Tetragonal ScPbO2Cl from first principles

ScPbO2Cl was built from LaPbO2Cl (I4mm; itself a constructed crystal) by replacing La by Sc.

We optimised the atoms and lattice with plane-wave HSE06 in VASP, keeping the symmetry. For comparison we relaxed it with r2SCAN (VASP) and the machine-learned potential SevenNet-l3i5.

Computing times, on virtual CPUs of a shared Intel Xeon server
Method | k-points | One run
HSE06 (VASP) | 4×4×4 | 5.3 min on 8 CPUs
r2SCAN (VASP) | 7×7×7 | 2 min on 1 CPU
MVS (VASP) | 7×7×7 | 2.2 min on 1 CPU
DD-r2SCANH (VASP) | 4×4×4 | 11 min on 2 CPUs
SevenNet-l3i5 | n/a | under 1 s on 1 CPU
One run is the wall time to compute the 5-atom cell from scratch, at fixed geometry with those k-points, plus any analysis of its bands, orbitals and charges, which differs between methods. One run of DD-r2SCANH (VASP) leaves out the run for its permittivity. Semilocal runs correct the energies, forces and stresses of HSE06 (VASP) for a coarse k-mesh, and a single run's time leaves them out.

A machine-learned potential finds that this structure, once disturbed, distorts and gains at least 108 meV per atom. Spin-orbit coupling is left out of the properties listed below, though the crystal holds Pb. The HSE06 k-mesh is coarse, which can put its gap about 0.05 eV off.

The crystal is tetragonal (I4mm). Its primitive cell in POSCAR format:
ScPbO2Cl
1.0
0 -3.7707 0
-3.7707 0 0
1.8853 -1.8853 -6.3891
O Cl Sc Pb
2 1 1 1
Direct
0.9017 0.5983 0.1967
0.4017 0.0983 0.1967
0.6965 0.3035 0.6071
0.3352 0.6648 0.3296
0.0077 0.9923 0.9845

Sc has 4 Cl at 3.20 and 4 O at 2.07 Å; Pb has 4 O at 2.32 Å.

Property | Method and value
Band gap (eV) | HSE06 gives 4.39, r2SCAN gives 3.42
Formation energy (eV/atom) | HSE06 gives −2.261, r2SCAN gives −2.412, SevenNet-l3i5 gives −2.155
Volume per atom (Å³) | HSE06 gives 18.17, r2SCAN gives 17.97, SevenNet-l3i5 gives 18.39
Harmonic-mean hole mass (m_e) | r2SCAN gives 1.34
Highest TO phonon at Γ (cm⁻¹) | SevenNet-l3i5 gives 494

In HSE06 the gap is indirect.

At 0 K, PBEsol in the program VASP finds it unstable, with imaginary vibration at the zone centre (down to 39i cm⁻¹).